Relaxed crystal structures

Cs3PrN2 (Ibam), relaxed in r2SCAN:
{"group": "Ibam", "cell": {"a": 13.692, "b": 7.504, "c": 6.984}, "sites": [["Pr", "4a", 0, 0, 0.25], ["Cs", "4b", 0.5, 0, 0.25], ["Cs", "8j", 0.2045, 0.7693, 0], ["N", "8j", 0.0863, 0.167, 0]]}

Cs3PrN2 (Pbcn), no spin, relaxed in r2SCAN:
{"group": "Pbcn", "cell": {"a": 7.473, "b": 13.718, "c": 6.978}, "sites": [["Pr", "4c", 0, 0.0037, 0.25], ["Cs", "4c", 0.5, 0.0153, 0.25], ["Cs", "8d", 0.7613, 0.2037, 0.9549], ["N", "8d", 0.1674, 0.0865, -0.0063]]}

Cs3PrN2 (P-421m), relaxed in r2SCAN:
{"group": "P-42_1m", "cell": {"a": 5.136, "c": 54.487}, "sites": [["Pr", "4e", 0.2455, 0.7455, 0.023], ["N", "4e", 0.2389, 0.7389, -0.0203], ["N", "4e", 0.0806, 0.5806, 0.0798], ["Cs", "2c", 0, 0.5, -0.082], ["Cs", "2c", 0, 0.5, 0.1382], ["Cs", "2c", 0, 0.5, -0.2174], ["Cs", "2c", 0, 0.5, 0.2978], ["Cs", "2c", 0, 0.5, -0.3788], ["Cs", "2c", 0, 0.5, 0.4596]]}

Cs3PrN2 (Cmcm), relaxed in r2SCAN:
{"group": "Cmcm", "cell": {"a": 5.108, "b": 113.763, "c": 5.103}, "sites": [["Pr", "4c", 0, 0.0117, 0.25], ["Pr", "4c", 0, 0.4894, 0.25], ["N", "4c", 0, -0.0101, 0.25], ["N", "4c", 0, 0.5096, 0.25], ["N", "4c", 0, 0.0369, 0.25], ["N", "4c", 0, 0.0471, 0.25], ["Cs", "4c", 0, 0.4573, 0.25], ["Cs", "4c", 0, 0.0749, 0.25], ["Cs", "4c", 0, 0.3857, 0.25], ["Cs", "4c", 0, 0.1528, 0.25], ["Cs", "4c", 0, 0.3082, 0.25], ["Cs", "4c", 0, 0.2305, 0.25]]}

Cs3PrN2 (P-1), relaxed in r2SCAN:
{"group": "P-1", "cell": {"a": 5.125, "b": 5.137, "c": 54.805, "alpha": 90.69, "beta": 91.91, "gamma": 91.06}, "sites": [["Cs", "2i", 0.0302, 0.2611, 0.0819], ["Cs", "2i", 0.0998, 0.2591, 0.2176], ["Cs", "2i", 0.1929, 0.2469, 0.3789], ["Cs", "2i", 0.2792, 0.2411, 0.5405], ["Cs", "2i", 0.3645, 0.2365, 0.7021], ["Cs", "2i", 0.453, 0.2279, 0.8615], ["Pr", "2i", 0.2441, 0.4923, 0.9771], ["Pr", "2i", 0.2606, 0.9985, 0.0229], ["N", "2i", 0.24, 0.9858, 0.9798], ["N", "2i", 0.2544, 0.4912, 0.0202], ["N", "2i", 0.3896, 0.3183, 0.9197], ["N", "2i", 0.4481, 0.8391, 0.0804]]}

Cs3PrN2 (P-421m), relaxed in r2SCAN:
{"group": "P-42_1m", "cell": {"a": 5.18, "c": 108.795}, "sites": [["Pr", "4e", 0.2495, 0.7495, -0.0122], ["Pr", "4e", 0.2485, 0.7485, 0.0355], ["N", "4e", 0.2454, 0.7454, 0.0128], ["N", "4e", 0.2398, 0.7398, -0.0346], ["N", "4e", 0.0793, 0.5793, 0.0633], ["N", "4e", 0.0804, 0.5804, -0.0953], ["Cs", "2c", 0, 0.5, -0.0662], ["Cs", "2c", 0, 0.5, 0.0925], ["Cs", "2c", 0, 0.5, -0.1241], ["Cs", "2c", 0, 0.5, 0.1636], ["Cs", "2c", 0, 0.5, -0.2039], ["Cs", "2c", 0, 0.5, 0.2432], ["Cs", "2c", 0, 0.5, -0.283], ["Cs", "2c", 0, 0.5, 0.3228], ["Cs", "2c", 0, 0.5, -0.362], ["Cs", "2c", 0, 0.5, 0.4019], ["Cs", "2c", 0, 0.5, -0.441], ["Cs", "2c", 0, 0.5, 0.4801]]}

Cs3PrN2 (P-421m), relaxed in r2SCAN:
{"group": "P-42_1m", "cell": {"a": 5.078, "c": 58.408}, "sites": [["Pr", "4e", 0.2477, 0.7477, 0.0247], ["N", "4e", 0.2495, 0.7495, -0.0172], ["N", "4e", 0.2392, 0.7392, -0.0406], ["Cs", "2c", 0, 0.5, -0.0829], ["Cs", "2c", 0, 0.5, 0.1627], ["Cs", "2c", 0, 0.5, -0.2373], ["Cs", "2c", 0, 0.5, 0.3122], ["Cs", "2c", 0, 0.5, -0.3877], ["Cs", "2c", 0, 0.5, 0.4622]]}

CsN3 (I4/mcm), no spin, relaxed in r2SCAN:
{"group": "I4/mcm", "cell": {"a": 6.571, "c": 8.086}, "sites": [["Cs", "4a", 0, 0, 0.25], ["N", "4d", 0, 0.5, 0], ["N", "8h", 0.1267, 0.6267, 0]]}

Cs3PrN2 (P-1), relaxed in r2SCAN:
{"group": "P-1", "cell": {"a": 5.128, "b": 10.336, "c": 52.651, "alpha": 93.69, "beta": 95.39, "gamma": 89.99}, "sites": [["Cs", "2i", 0.0384, 0.0645, 0.2553], ["Cs", "2i", 0.0779, 0.6015, 0.3876], ["Cs", "2i", 0.0028, 0.5744, 0.2671], ["Cs", "2i", 0.1686, 0.0446, 0.3893], ["Cs", "2i", 0.1478, 0.471, 0.9047], ["Cs", "2i", 0.1464, 0.9667, 0.9038], ["Cs", "2i", 0.327, 0.6545, 0.5354], ["Cs", "2i", 0.4077, 0.7999, 0.1768], ["Cs", "2i", 0.4003, 0.6419, 0.6725], ["Cs", "2i", 0.3165, 0.1584, 0.5479], ["Cs", "2i", 0.4822, 0.1973, 0.6675], ["Cs", "2i", 0.6127, 0.6875, 0.82], ["Pr", "2i", 0.2269, 0.2419, 0.9759], ["Pr", "2i", 0.2269, 0.7424, 0.9761], ["Pr", "2i", 0.273, 0.0079, 0.0238], ["Pr", "2i", 0.2729, 0.5076, 0.0237], ["N", "2i", -0.0385, 0.6148, 0.3277], ["N", "2i", 0.1427, 0.5423, 0.3275], ["N", "2i", 0.2292, 0.4931, 0.9786], ["N", "2i", 0.2292, 0.993, 0.9786], ["N", "2i", 0.2829, 0.1386, 0.6083], ["N", "2i", 0.2695, 0.2567, 0.0203], ["N", "2i", 0.2693, 0.7567, 0.0204], ["N", "2i", 0.462, 0.2122, 0.6079]]}
